Relaxed structures from a DFT study of the reaction P-O + H2O → P-OH + H-O of one molecule with one P-O bond in phosphosilicate glass with one P to eight Si (modelled as Si32P4O74)

They can include metastable forms, forms that only their symmetry keeps from distorting, and reference structures, such as a clean host or a free molecule. Many lattices were held, and may come from another functional. Learned potentials proposed many of the starting structures, and made any amorphous part.

A cell of the film with the gas or its products, at a minimum along the reaction's path (2 H, 75 O, 4 P and 32 Si atoms), relaxed in r2SCAN+rVV10:
113
Lattice="11.4814 -0.0971 -0.2241 -0.0976 11.6864 0.1578 -0.2229 0.1594 11.5289" pbc="T T T"
O 10.381 3.555 -0.1
O 9.57 0.687 0.26
O 7.754 3.481 0.315
Si 3.458 8.326 0.266
Si 9.101 4.366 0.454
Si 0.216 3.066 0.833
O 7.041 8.165 0.967
O 2.883 9.622 0.995
P 5.992 7.124 1.097
O 8.073 10.401 1.105
O 2.158 0.358 1.216
O 1.1 4.405 1.257
O 4.58 7.717 1.298
O 5.388 0.972 1.501
O 0.268 8.169 1.485
O 10.503 10.37 1.469
P 9.257 11.324 1.567
O 11.408 2.219 1.998
O 9.347 4.879 1.952
Si 2.494 10.692 2.131
H 10.653 1.655 2.247
O 6.297 6.28 2.339
O 2.905 5.759 2.431
P 2.026 4.599 2.481
Si -0.079 9.372 2.501
O 2.815 3.222 2.568
O 9.228 0.315 2.7
Si 5.027 0.388 2.967
O 5.361 3.912 2.968
O 1.269 10.114 2.995
O 3.759 10.963 3.076
Si 4.088 3.147 3.609
Si 9.192 4.951 3.556
Si 6.174 5.176 3.55
O 10.639 8.716 3.553
O 1.077 4.602 3.725
O 6.194 11.344 3.795
O 4.484 1.618 3.883
O 7.651 4.707 3.944
O 9.593 6.412 4.085
O 10.129 3.823 4.222
Si 10.532 7.571 4.681
Si 0.211 3.779 4.822
O 3.604 3.954 4.926
O 5.433 5.781 4.854
O 0.661 2.23 4.96
O 2.987 6.66 5.221
O 7.876 9.787 5.192
Si 6.916 11.087 5.198
O 0.447 7.022 5.352
O 7.709 0.762 5.519
Si 3.99 5.432 5.525
O 10.248 0.808 5.994
O 9.889 8.272 5.977
O 1.817 9.032 6.008
Si 1.839 7.414 6.079
Si 0.326 1.294 6.249
O 0.442 4.443 6.29
O 1.048 11.609 6.295
Si 8.467 8.884 6.407
O 5.824 10.778 6.371
Si 8.814 1.259 6.568
O 3.458 10.927 6.733
O 8.708 2.85 6.755
O 7.482 7.648 6.772
Si 1.919 10.388 6.855
O 3.938 5.179 7.127
O 4.571 8.652 7.091
P 4.708 10.102 7.178
O 0.643 2.19 7.59
O 8.153 5.192 7.592
O 1.983 6.888 7.623
O 8.669 9.782 7.722
Si 0.448 3.809 7.795
O 8.615 0.612 8.046
Si 8.882 3.822 8.032
Si 7.662 6.662 8.037
Si 2.827 5.631 8.239
O 10.491 4.005 8.299
O 1.565 10.084 8.396
O 1.716 4.472 8.574
O 4.958 10.642 8.629
Si 9.126 10.908 8.768
O 10.74 11.059 8.805
O 6.277 6.588 8.87
O 8.871 7.276 8.932
O 8.1 3.201 9.319
O 3.749 5.943 9.55
Si 0.669 10.646 9.616
O 5.741 4.237 9.933
Si 5.326 5.787 9.886
O 1.578 0.17 10.139
Si 5.097 10.019 10.117
O 6.545 9.37 10.29
O 8.604 10.67 10.266
Si 6.898 3.208 10.408
Si 9.372 7.098 10.448
O 3.979 8.887 10.416
O 6.163 1.789 10.625
O 10.976 6.906 10.56
O 0.411 9.47 10.677
H 9.145 0.402 10.929
O 3.512 1.726 11.033
O 8.62 5.796 11.02
O 4.873 11.207 11.17
Si 1.983 1.221 11.289
O 0.905 2.422 11.297
O 8.985 8.409 11.287
Si 7.813 9.533 11.31
Si 4.955 1.079 11.423
O 5.63 6.342 11.413
O 2.008 7.506 11.449
Si 0.487 8.071 11.479

A cell of the film after the reaction (2 H, 75 O, 4 P and 32 Si atoms), relaxed in r2SCAN+rVV10:
113
Lattice="11.4814 -0.0971 -0.2241 -0.0976 11.6864 0.1578 -0.2229 0.1594 11.5289" pbc="T T T"
O 10.383 3.56 -0.079
Si 3.478 8.386 0.137
O 9.545 0.615 0.253
O 7.762 3.491 0.31
Si 9.106 4.383 0.46
Si 0.224 3.068 0.841
O 2.91 9.664 0.9
P 6.038 7.121 1.089
O 4.688 7.865 1.125
O 7.226 8.027 1.093
O 2.191 0.374 1.197
O 8.137 10.307 1.207
O 1.103 4.412 1.265
O 5.361 0.979 1.411
O 10.586 10.333 1.42
O 0.31 8.092 1.525
P 9.325 11.263 1.581
O 9.339 4.92 1.954
Si 2.543 10.693 2.078
O -0.059 2.311 2.224
H 10.695 1.609 2.252
O 2.905 5.776 2.435
O 6.132 6.286 2.36
P 2.031 4.612 2.488
Si -0.013 9.348 2.49
O 2.826 3.238 2.566
O 9.37 0.262 2.716
Si 5.054 0.399 2.89
O 5.384 3.888 3.013
O 1.345 10.086 2.955
O 3.826 10.932 3.01
Si 4.087 3.134 3.615
Si 9.194 5.024 3.558
Si 6.146 5.191 3.576
O 10.698 8.765 3.566
O 1.083 4.601 3.734
O 6.279 11.427 3.682
O 4.471 1.593 3.831
O 7.65 4.801 3.943
O 9.613 6.481 4.084
O 10.12 3.895 4.237
Si 10.537 7.64 4.706
Si 0.197 3.802 4.836
O 3.596 3.928 4.941
O 5.408 5.77 4.889
O 0.578 2.235 4.978
Si 6.865 11.147 5.147
O 2.951 6.633 5.242
O 7.741 9.797 5.249
O 0.429 7.089 5.441
O 7.732 0.769 5.503
Si 3.965 5.412 5.545
O 9.858 8.385 5.959
O 1.895 9.068 6.039
O 10.266 0.717 6.101
Si 1.856 7.445 6.118
O 5.589 10.976 6.158
Si 0.324 1.294 6.279
O 0.468 4.462 6.3
O 1.12 11.653 6.308
Si 8.409 8.899 6.423
Si 8.816 1.22 6.594
O 7.503 7.596 6.741
O 8.781 2.815 6.765
O 4.66 8.689 6.877
Si 1.872 10.389 6.951
O 3.93 5.166 7.148
P 4.751 10.121 7.132
O 3.407 10.91 7.14
O 0.645 2.212 7.606
O 8.137 5.146 7.564
O 2.026 6.928 7.664
Si 0.463 3.832 7.808
O 8.569 9.752 7.775
Si 8.91 3.808 8.03
Si 7.688 6.626 8.011
O 8.494 0.59 8.055
O 10.508 4.041 8.307
Si 2.842 5.648 8.268
O 1.264 10.03 8.391
O 5.357 10.494 8.533
O 1.721 4.5 8.599
Si 8.951 10.893 8.843
O 6.307 6.6 8.856
O 8.925 7.213 8.888
O 10.551 11.059 9.018
O 8.139 3.194 9.323
O 3.784 5.961 9.567
Si 0.523 10.636 9.687
O 5.777 4.249 9.905
Si 5.366 5.797 9.879
O 1.506 0.157 10.125
Si 5.148 9.983 10.056
O 3.88 8.98 10.233
O 8.307 10.677 10.298
Si 6.923 3.218 10.395
Si 9.407 7.084 10.415
O 6.43 9.155 10.516
O 6.167 1.811 10.578
O 11.008 6.875 10.563
O 0.379 9.462 10.765
O 3.49 1.701 10.938
H 8.985 0.344 10.955
O 8.633 5.806 11.013
O 4.907 11.229 11.031
O 9.032 8.432 11.203
Si 4.945 1.084 11.332
Si 1.965 1.214 11.254
O 0.906 2.431 11.292
O 5.698 6.335 11.409
O 2.045 7.516 11.419
Si 7.773 9.439 11.414
Si 0.508 8.035 11.505

A cell of the film with the gas or its products, at a minimum along the reaction's path (2 H, 75 O, 4 P and 32 Si atoms), relaxed in r2SCAN+rVV10:
113
Lattice="11.4814 -0.0971 -0.2241 -0.0976 11.6864 0.1578 -0.2229 0.1594 11.5289" pbc="T T T"
Si 5.192 1.013 -0.058
O 10.291 3.368 -0.055
O 9.104 8.288 -0.06
Si 3.542 8.172 0.122
O 7.689 3.64 0.251
Si 11.224 2.184 0.466
Si 9.127 4.363 0.474
O 10.297 0.85 0.651
O 8.417 10.751 0.899
O 3.075 9.438 0.974
O 2.156 0.141 1.096
O 4.326 7.134 1.13
P 5.895 7.052 1.064
O 6.556 8.351 1.131
O 1.42 4.914 1.187
O 0.466 8.1 1.298
O 10.747 10.262 1.429
O 5.503 1.055 1.541
P 9.656 11.338 1.665
O 9.406 4.914 1.952
Si 2.621 10.536 2.05
H 7.534 2.189 2.119
O 0.409 2.739 2.119
O 6.323 6.123 2.223
P 1.429 3.944 2.267
Si 0.112 9.193 2.415
O 8.383 2.39 2.534
O 2.79 3.187 2.467
O 9.474 -0.024 2.904
H 8.713 1.552 2.921
O 5.314 3.87 2.927
Si 5.053 0.426 2.976
O 1.455 9.905 2.968
O 3.859 10.947 2.973
O 10.739 8.461 3.358
Si 6.197 5.103 3.492
Si 4.008 3.149 3.554
Si 9.206 4.815 3.551
O 1.062 4.526 3.677
O 4.39 1.617 3.862
O 7.655 4.665 3.947
O 6.209 11.445 3.873
O 10.152 3.683 4.214
O 9.664 6.234 4.181
Si 10.605 7.452 4.605
O 5.455 5.732 4.789
Si 0.225 3.752 4.858
O 3.542 3.983 4.853
O 0.817 2.246 4.967
O 3.064 6.675 5.129
O 7.932 9.849 5.142
Si 7.006 11.164 5.231
O 0.542 6.999 5.323
O 7.848 0.84 5.477
Si 4.019 5.419 5.479
O 9.99 8.309 5.814
O 1.96 9.055 5.89
O 10.376 0.931 5.952
Si 1.932 7.44 6.005
Si 0.476 1.31 6.258
O 0.424 4.452 6.304
Si 8.608 8.947 6.309
O 1.182 11.615 6.287
Si 8.938 1.369 6.525
O 6.015 10.891 6.504
O 8.764 2.952 6.741
O 7.621 7.732 6.728
O 3.619 10.953 6.685
Si 2.088 10.383 6.777
O 3.965 5.178 7.079
O 4.762 8.71 7.071
P 4.861 10.158 7.22
O 0.805 2.215 7.59
O 2.081 6.943 7.554
O 8.956 9.878 7.571
O 8.373 5.332 7.661
Si 0.521 3.817 7.813
O 8.804 0.686 7.998
Si 7.705 6.762 8.01
Si 8.965 3.884 8.052
Si 2.885 5.682 8.206
O 1.775 9.994 8.314
O 10.575 3.945 8.354
O 11.071 11.224 8.519
O 1.77 4.538 8.557
Si 9.465 11.011 8.584
O 6.248 6.577 8.668
O 5.005 10.665 8.693
O 8.672 7.511 9.064
O 8.109 3.252 9.287
O 3.799 6.017 9.512
Si 0.896 10.704 9.466
O 5.725 4.268 9.816
Si 5.383 5.84 9.799
O 1.907 0.173 9.958
O 9.179 10.646 10.107
Si 5.241 10.126 10.211
O 10.932 7.147 10.318
Si 6.886 3.287 10.354
O 6.798 9.797 10.36
Si 9.33 7.222 10.496
O 4.318 8.828 10.478
O 6.162 1.865 10.633
O 0.472 9.657 10.604
O 8.829 5.798 11.018
O 2.04 7.599 11.018
Si 8.2 9.88 11.132
Si 2.037 1.141 11.238
O 3.506 1.842 11.185
O 0.761 2.148 11.219
Si 0.551 8.169 11.244
O 4.795 11.307 11.202
O 5.882 6.407 11.266

A cell of the film with the gas or its products, at a minimum along the reaction's path (2 H, 75 O, 4 P and 32 Si atoms), relaxed in r2SCAN+rVV10:
113
Lattice="11.4814 -0.0971 -0.2241 -0.0976 11.6864 0.1578 -0.2229 0.1594 11.5289" pbc="T T T"
Si 5.117 1.052 -0.052
O 10.414 3.633 -0.116
O 9.109 8.524 0.02
O 7.822 3.626 0.294
Si 11.195 2.335 0.434
Si 9.199 4.514 0.495
O 10.07 1.165 0.644
O 3.069 9.449 0.876
O 8.222 11.076 0.934
O 4.261 7.104 1.031
O 2.204 0.138 1.137
P 5.832 7.037 1.069
O 1.522 4.956 1.244
O 0.539 8.005 1.247
H 7.771 2.296 1.307
O 6.49 8.322 1.255
O 5.328 1.064 1.548
O 10.818 10.181 1.495
P 9.023 0.507 1.633
O 7.982 1.598 1.97
O 9.455 4.843 2.037
Si 2.643 10.477 2.037
O 0.364 2.828 2.109
O 6.201 6.014 2.178
H 10.448 10.744 2.24
P 1.442 3.972 2.307
Si 0.18 9.091 2.38
O 2.749 3.137 2.532
O 9.617 0.005 2.879
Si 5.012 0.381 2.98
O 5.288 3.753 2.976
O 1.551 9.752 2.967
O 3.891 10.841 2.974
O 10.867 8.263 3.324
Si 6.15 5.024 3.475
Si 3.97 3.061 3.613
Si 9.204 4.84 3.635
O 1.042 4.544 3.715
O 6.227 11.457 3.832
O 4.318 1.522 3.919
O 7.635 4.57 3.87
O 10.13 3.669 4.26
O 9.594 6.239 4.322
Si 10.609 7.449 4.666
O 5.437 5.669 4.781
Si 0.218 3.727 4.878
O 3.523 3.922 4.902
O 0.82 2.224 4.95
O 3.027 6.61 5.166
Si 6.982 11.269 5.229
O 7.894 9.943 5.253
O 7.838 0.961 5.407
Si 4.007 5.367 5.501
O 0.488 6.955 5.498
O 9.999 8.45 5.764
O 1.983 9.011 5.935
O 10.363 1.002 5.965
Si 1.925 7.399 6.067
Si 0.478 1.286 6.243
O 0.424 4.402 6.333
O 1.126 11.56 6.254
Si 8.621 9.012 6.36
Si 8.912 1.448 6.492
O 5.935 11.115 6.475
O 8.739 3.03 6.762
O 7.711 7.727 6.752
Si 2.049 10.359 6.8
O 3.563 10.969 6.763
O 4.899 8.807 6.979
O 3.986 5.143 7.105
P 4.882 10.248 7.203
O 0.875 2.164 7.576
O 2.125 6.921 7.615
O 8.964 9.885 7.671
Si 0.563 3.753 7.83
O 8.503 5.4 7.82
O 8.731 0.727 7.939
Si 9.015 3.898 8.103
Si 7.718 6.8 8.066
Si 2.91 5.64 8.238
O 1.686 9.998 8.33
O 10.624 3.851 8.39
O 11.029 11.316 8.537
O 1.8 4.489 8.575
O 6.223 6.525 8.6
Si 9.424 11.103 8.617
O 5.079 10.694 8.686
O 8.496 7.635 9.199
O 8.151 3.251 9.334
O 3.816 5.974 9.547
Si 0.832 10.742 9.481
Si 5.405 5.852 9.804
O 5.787 4.29 9.888
O 1.872 0.175 9.989
Si 5.256 10.175 10.219
O 9.131 10.892 10.171
O 10.822 7.222 10.298
Si 6.931 3.294 10.396
O 4.356 8.847 10.432
O 6.803 9.906 10.49
Si 9.24 7.418 10.596
O 0.376 9.691 10.6
O 6.168 1.91 10.742
O 2.014 7.657 10.855
O 3.446 1.895 11.148
O 0.708 2.124 11.246
O 8.73 6.022 11.215
O 5.91 6.475 11.237
Si 0.521 8.187 11.184
Si 8.209 10.133 11.247
O 4.724 11.364 11.156
Si 2.005 1.133 11.273
Si 3.297 8.339 11.55

A cell of the film after the reaction (2 H, 75 O, 4 P and 32 Si atoms), relaxed in r2SCAN+rVV10:
113
Lattice="11.4814 -0.0971 -0.2241 -0.0976 11.6864 0.1578 -0.2229 0.1594 11.5289" pbc="T T T"
O 9.063 8.427 -0.055
Si 5.167 1.102 -0.01
O 10.275 3.394 0
Si 3.518 8.182 0.056
O 7.714 3.851 0.231
Si 11.26 2.238 0.485
Si 9.183 4.483 0.497
O 10.42 0.853 0.76
O 8.385 10.946 0.834
O 2.19 0.158 0.977
O 4.295 7.046 0.96
P 5.869 7.034 1.008
O 3.059 9.371 1.019
O 1.245 5.083 1.218
O 0.412 8.11 1.184
O 6.47 8.348 1.19
O 8.232 1.597 1.515
P 9.163 0.348 1.566
O 5.447 1.097 1.606
H 7.294 1.473 1.765
O 9.382 4.885 2.036
Si 2.515 10.533 1.982
O 0.451 2.812 2.123
O 6.237 6.038 2.143
P 1.363 4.098 2.277
O 10.113 9.319 2.344
O 2.787 3.464 2.424
Si 0.12 8.862 2.573
O 1.25 10.012 2.813
H 9.832 10.104 2.882
Si 4.877 0.448 3.005
O 5.32 3.794 3.035
O 3.73 10.944 2.955
O 9.355 11.596 3.094
Si 6.131 5.118 3.488
Si 3.915 3.199 3.573
Si 9.19 4.825 3.635
O 0.955 4.59 3.711
O 0.263 7.766 3.749
O 4.122 1.627 3.824
O 6.047 11.551 3.949
O 7.611 4.708 3.958
O 10.064 3.568 4.188
O 9.757 6.137 4.364
O 5.305 5.81 4.711
Si 0.151 3.7 4.835
Si 10.761 7.331 4.751
O 0.833 2.232 4.907
O 3.462 3.994 4.897
O 9.89 8.594 5.237
O 7.886 1.003 5.326
O 2.808 6.598 5.251
O 7.713 9.97 5.281
Si 6.913 11.358 5.284
Si 3.917 5.443 5.499
O 10.406 0.984 5.933
O 1.985 9.03 5.949
Si 0.514 1.309 6.216
O 0.292 7.04 6.173
Si 8.644 8.994 6.17
O 1.178 11.594 6.235
O 0.327 4.385 6.286
Si 1.854 7.446 6.27
Si 8.95 1.413 6.456
O 7.854 7.651 6.635
O 5.968 11.345 6.624
O 3.609 10.981 6.695
O 8.796 2.978 6.791
Si 2.092 10.393 6.784
O 4.006 5.204 7.099
O 5.122 8.951 7.053
P 4.935 10.381 7.267
O 0.898 2.203 7.541
O 9.199 9.78 7.474
O 8.729 0.585 7.839
Si 0.556 3.79 7.792
O 8.47 5.336 7.801
O 2.299 7.07 7.785
Si 7.742 6.773 7.984
Si 9.036 3.863 8.126
Si 2.964 5.68 8.276
O 1.761 10.055 8.328
O 10.648 3.873 8.409
O 1.799 4.556 8.499
O 6.229 6.564 8.519
Si 9.497 10.995 8.488
O 11.083 11.344 8.508
O 4.944 10.841 8.759
O 8.507 7.592 9.13
O 8.201 3.187 9.356
Si 0.924 10.855 9.451
O 3.868 5.943 9.596
O 5.84 4.285 9.743
Si 5.473 5.85 9.748
O 1.961 0.36 9.839
O 9.164 10.693 10.019
O 10.89 7.468 10.097
Si 5.211 10.238 10.252
Si 6.956 3.328 10.392
O 6.766 9.935 10.417
Si 9.323 7.394 10.489
O 4.306 8.919 10.461
O 0.553 9.891 10.68
O 6.192 1.943 10.756
O 2 7.698 10.887
O 9.052 5.949 11.114
Si 8.206 10.027 11.126
Si 2.06 1.239 11.184
O 3.515 1.98 11.201
O 0.766 2.225 11.207
O 6.002 6.479 11.181
Si 0.539 8.334 11.156
O 4.733 11.397 11.26

A cell of the film with the gas or its products, at a minimum along the reaction's path (2 H, 75 O, 4 P and 32 Si atoms), relaxed in r2SCAN+rVV10:
113
Lattice="12.1253 0.0608 -0.2685 0.059 11.2453 0.1404 -0.2671 0.1407 11.6367" pbc="T T T"
O 2.438 4.06 -0.001
Si 11.045 7.266 0.028
O 11.215 3.657 0.094
O 3.1 10.47 0.105
Si 6.479 8.016 0.278
O 5.071 8.802 0.322
Si 9.1 9.701 0.282
O 7.127 2.147 0.527
O 5.467 0.128 0.58
O 7.679 9.028 0.663
Si 3.491 3.144 0.794
Si 4.464 10.174 0.902
O 0.948 0.134 1.277
O 6.339 6.775 1.296
O 2.731 2.01 1.648
O 11.061 6.881 1.601
O 9.688 10.413 1.588
O 4.307 4.086 1.815
Si 7.605 2.398 2.069
O 8.485 3.751 2.283
Si 1.56 1.167 2.37
O 1.759 6.383 2.476
O 4.205 9.998 2.477
O 8.522 1.213 2.645
O 0.364 2.084 2.932
O 6.235 2.624 2.94
Si 5.989 6.772 2.879
Si 9.177 10.966 3.016
Si 5.216 3.871 3.122
P 10.611 6.999 3.078
O 9.565 5.886 3.277
O 4.581 7.506 3.268
O 6.013 5.251 3.39
O 10.167 8.303 3.529
O 2.235 0.415 3.616
Si 9.237 4.317 3.6
O 7.175 7.588 3.6
O 7.92 10.149 3.585
P 1.219 5.905 3.727
O 10.649 3.59 3.835
Si 4.342 9.043 3.772
O 1.069 4.375 3.897
O 11.911 6.526 3.866
O 10.417 10.958 4.04
Si 0.059 3.098 4.13
O 4.258 3.62 4.4
Si 7.206 8.989 4.408
O 5.655 9.442 4.646
O 3.018 9.294 4.67
O 8.298 4.164 4.897
O 2.082 6.366 4.981
Si 2.222 10.672 5.022
O 0.683 10.349 5.359
Si 11.23 10.621 5.385
O 0.423 2.451 5.561
O 7.973 8.713 5.785
Si 4.492 3.85 5.979
O 2.896 0.156 6.124
H 10.669 6.651 6.134
O 10.904 0.683 6.164
O 6.033 4.162 6.288
Si 7.612 4.564 6.309
O 10.54 5.709 6.312
O 10.778 9.346 6.283
O 3.63 5.166 6.483
H 11.441 5.371 6.488
P 2.207 5.794 6.458
Si 11.753 1.972 6.598
O 7.749 6.145 6.567
O 3.876 2.578 6.721
O 1.098 4.923 6.84
Si 7.906 7.68 7.016
Si 3.756 1.03 7.156
O 10.76 3.08 7.207
O 2.34 7.09 7.307
O 5.239 0.447 7.356
O 8.226 3.677 7.517
O 6.59 8.072 7.832
Si 10.414 9.075 7.837
O 9.225 7.98 7.905
O 0.642 1.438 8.012
Si 9.548 3.154 8.265
O 7.625 11.2 8.389
O 3.083 0.997 8.633
O 10.089 10.463 8.586
O 11.662 8.458 8.652
Si 2.786 7.248 8.897
O 4.324 7.599 8.894
Si 6.091 11.332 8.854
O 9.351 1.726 8.996
Si 8.923 0.175 9.092
Si 1.759 1.787 9.107
Si 5.727 8.322 9.137
O 2 3.374 9.152
O 9.907 4.234 9.423
O 5.55 9.91 9.415
O 2.493 5.861 9.632
O 1.995 8.437 9.617
O 5.926 1.227 9.868
O 0.085 4.936 10.133
Si 1.681 4.584 10.158
Si 0.505 8.682 10.175
O 6.449 7.626 10.41
O 1.332 1.324 10.586
P 10.842 4.679 10.577
O 0.407 10.174 10.771
O 8.7 10.958 10.759
O 10.232 6.098 10.874
Si 5.581 1.61 11.404
O 4.291 2.601 11.409
O 0.134 7.67 11.392
O 9.81 8.654 11.392
Si 1.342 11.204 11.588

A cell of the film with the gas or its products, at a minimum along the reaction's path (2 H, 75 O, 4 P and 32 Si atoms), relaxed in r2SCAN+rVV10:
113
Lattice="12.1253 0.0608 -0.2685 0.059 11.2453 0.1404 -0.2671 0.1407 11.6367" pbc="T T T"
O 11.274 3.625 0.017
Si 11.041 7.232 0.047
O 3.087 10.473 0.106
Si 6.461 8.009 0.245
O 5.055 8.802 0.289
Si 9.084 9.681 0.277
O 5.469 0.126 0.543
O 7.13 2.15 0.532
O 7.659 9.013 0.653
Si 3.487 3.149 0.787
Si 4.464 10.177 0.88
O 6.307 6.755 1.247
O 0.928 0.141 1.26
O 2.714 2.016 1.63
O 11.034 6.763 1.6
O 9.658 10.442 1.56
O 4.297 4.088 1.817
Si 7.605 2.403 2.076
O 8.484 3.759 2.299
Si 1.541 1.174 2.351
O 1.726 6.425 2.483
O 4.237 10.007 2.462
O 8.523 1.224 2.66
Si 5.982 6.767 2.837
O 0.346 2.095 2.913
O 6.23 2.627 2.94
Si 9.178 10.971 3.006
Si 5.212 3.875 3.119
P 10.597 6.985 3.078
O 4.578 7.504 3.235
O 9.525 5.91 3.348
O 6.015 5.255 3.374
O 10.187 8.33 3.425
O 7.177 7.594 3.527
O 2.221 0.419 3.594
Si 9.226 4.326 3.621
O 7.927 10.152 3.584
P 1.199 5.918 3.729
O 10.656 3.628 3.847
Si 4.356 9.04 3.75
O 1.078 4.381 3.877
O 11.882 6.501 3.885
O 10.43 10.955 4.013
Si 0.061 3.109 4.117
O 4.256 3.629 4.398
Si 7.218 8.969 4.376
O 3.03 9.298 4.641
O 5.669 9.415 4.636
O 8.301 4.147 4.926
O 2.067 6.374 4.98
Si 2.226 10.668 4.996
O 0.693 10.324 5.335
Si 11.24 10.601 5.358
O 0.432 2.447 5.538
O 7.998 8.649 5.736
Si 4.475 3.851 5.979
O 2.901 0.151 6.1
O 10.928 0.662 6.14
O 6.019 4.138 6.3
Si 7.598 4.529 6.335
O 10.777 9.337 6.257
O 3.628 5.18 6.475
P 2.197 5.796 6.452
O 10.591 5.858 6.544
Si 11.76 1.96 6.57
H 11.492 5.481 6.583
O 7.745 6.105 6.624
O 3.839 2.584 6.711
O 1.102 4.907 6.829
Si 7.911 7.66 6.996
Si 3.748 1.03 7.139
O 10.734 3.046 7.158
O 5.242 0.477 7.339
O 2.318 7.091 7.304
H 10.419 6.185 7.437
O 8.21 3.631 7.538
O 6.598 8.106 7.794
Si 10.42 9.054 7.804
O 9.224 7.96 7.901
O 0.643 1.451 7.999
Si 9.558 3.121 8.251
O 7.638 11.253 8.357
O 3.077 0.979 8.617
O 10.085 10.443 8.551
O 11.647 8.433 8.656
O 4.316 7.666 8.844
Si 6.105 11.371 8.833
Si 2.792 7.258 8.883
O 9.395 1.71 9.022
Si 8.937 0.161 9.073
Si 1.762 1.784 9.094
O 2.026 3.368 9.145
Si 5.733 8.357 9.1
O 9.955 4.246 9.358
O 5.581 9.944 9.397
O 2.557 5.854 9.61
O 1.978 8.415 9.627
O 5.938 1.263 9.852
Si 1.717 4.592 10.134
O 0.124 4.972 10.087
Si 0.489 8.67 10.18
O 6.436 7.637 10.371
P 10.885 4.676 10.526
O 1.327 1.321 10.57
O 8.692 10.907 10.723
O 10.253 6.081 10.84
O 0.398 10.171 10.757
Si 5.588 1.622 11.394
O 4.296 2.61 11.409
O 0.124 7.672 11.413
O 9.799 8.618 11.436
O 2.179 4.214 11.622
Si 1.33 11.204 11.576

A cell of the film after the reaction (2 H, 75 O, 4 P and 32 Si atoms), relaxed in r2SCAN+rVV10:
113
Lattice="12.1253 0.0608 -0.2685 0.059 11.2453 0.1404 -0.2671 0.1407 11.6367" pbc="T T T"
Si 5.726 1.251 -0.06
O 11.184 3.599 0.036
Si 10.971 7.336 0.019
O 2.471 3.995 0.085
O 4.97 8.956 0.126
Si 9.011 9.721 0.283
O 2.901 10.458 0.273
Si 6.335 8.114 0.418
O 7.491 9.246 0.536
O 7.065 1.891 0.623
Si 3.541 3.065 0.835
O 5.19 0.134 0.98
Si 4.27 10.096 1.02
O 0.766 0.316 1.292
O 2.838 1.86 1.642
O 8.599 7.079 1.733
O 11.084 7.054 1.652
O 5.968 7.187 1.662
O 9.597 10.197 1.709
O 4.353 3.961 1.891
Si 7.537 2.201 2.148
O 8.489 3.517 2.26
Si 1.564 1.224 2.387
O 4.002 9.584 2.516
O 2.19 5.799 2.63
P 9.776 6.878 2.559
O 8.406 0.999 2.77
O 0.653 2.413 2.954
O 6.228 2.537 3.067
H 0.271 7.487 3.109
Si 9.167 10.808 3.143
Si 5.234 3.815 3.216
O 9.909 5.505 3.248
Si 5.896 6.773 3.201
O 6.063 5.19 3.388
O 2.098 0.322 3.603
Si 9.281 4.027 3.565
O 9.983 7.898 3.726
O 4.506 7.359 3.838
O 10.58 3.145 3.893
P 1.456 5.919 3.874
O 8.079 9.944 3.94
O 0.562 7.219 4.003
O 7.086 7.483 4.034
Si 4.252 8.959 3.978
O 10.528 10.872 4.019
Si 0.056 3.172 4.22
O 0.507 4.737 4.22
H 10.749 7.713 4.302
O 4.312 3.642 4.547
Si 7.104 8.952 4.715
O 5.602 9.576 4.655
O 8.346 4 4.875
O 2.974 9.334 4.886
Si 2.204 10.743 5.123
O 2.352 6.099 5.162
Si 11.229 10.703 5.461
O 0.533 2.47 5.596
O 0.697 10.435 5.592
O 2.95 0.346 6.094
Si 4.655 3.817 6.121
O 10.863 0.8 6.162
O 7.59 8.704 6.232
O 6.144 4.393 6.302
Si 7.753 4.528 6.284
O 10.665 9.421 6.284
O 8.253 6.062 6.409
Si 11.776 2.059 6.606
P 2.282 5.652 6.678
O 4.446 2.409 6.845
O 3.65 4.909 6.828
O 1.082 4.92 7.044
O 10.784 3.212 7.13
Si 7.989 7.454 7.182
Si 3.876 0.956 7.254
O 2.474 7 7.444
O 8.27 3.639 7.541
O 5.172 11.235 7.741
Si 10.394 9.118 7.859
O 9.308 7.933 7.98
O 0.589 1.509 8.076
O 6.783 7.139 8.195
Si 9.643 3.211 8.27
O 7.572 0.355 8.376
O 3.059 1.089 8.639
O 11.717 8.589 8.609
O 9.978 10.48 8.596
Si 2.864 7.271 9.028
O 4.387 7.706 8.997
Si 6.184 11.073 8.984
O 9.59 1.802 9.057
Si 1.744 1.862 9.135
Si 8.975 0.311 9.174
O 2.006 3.444 9.211
Si 5.94 7.928 9.305
O 6.306 9.5 9.303
O 10.011 4.365 9.351
O 2.005 8.459 9.69
O 2.602 5.908 9.832
O 5.712 0.709 10.139
Si 0.501 8.766 10.183
Si 1.739 4.625 10.269
O 0.156 5.042 10.271
O 1.329 1.383 10.612
P 10.877 4.716 10.596
O 6.333 7.333 10.754
O 0.329 10.261 10.771
O 8.8 11.087 10.853
O 10.227 6.099 10.956
O 9.69 8.675 11.322
O 4.32 2.542 11.411
O 0.059 7.772 11.398
Si 1.213 11.297 11.641
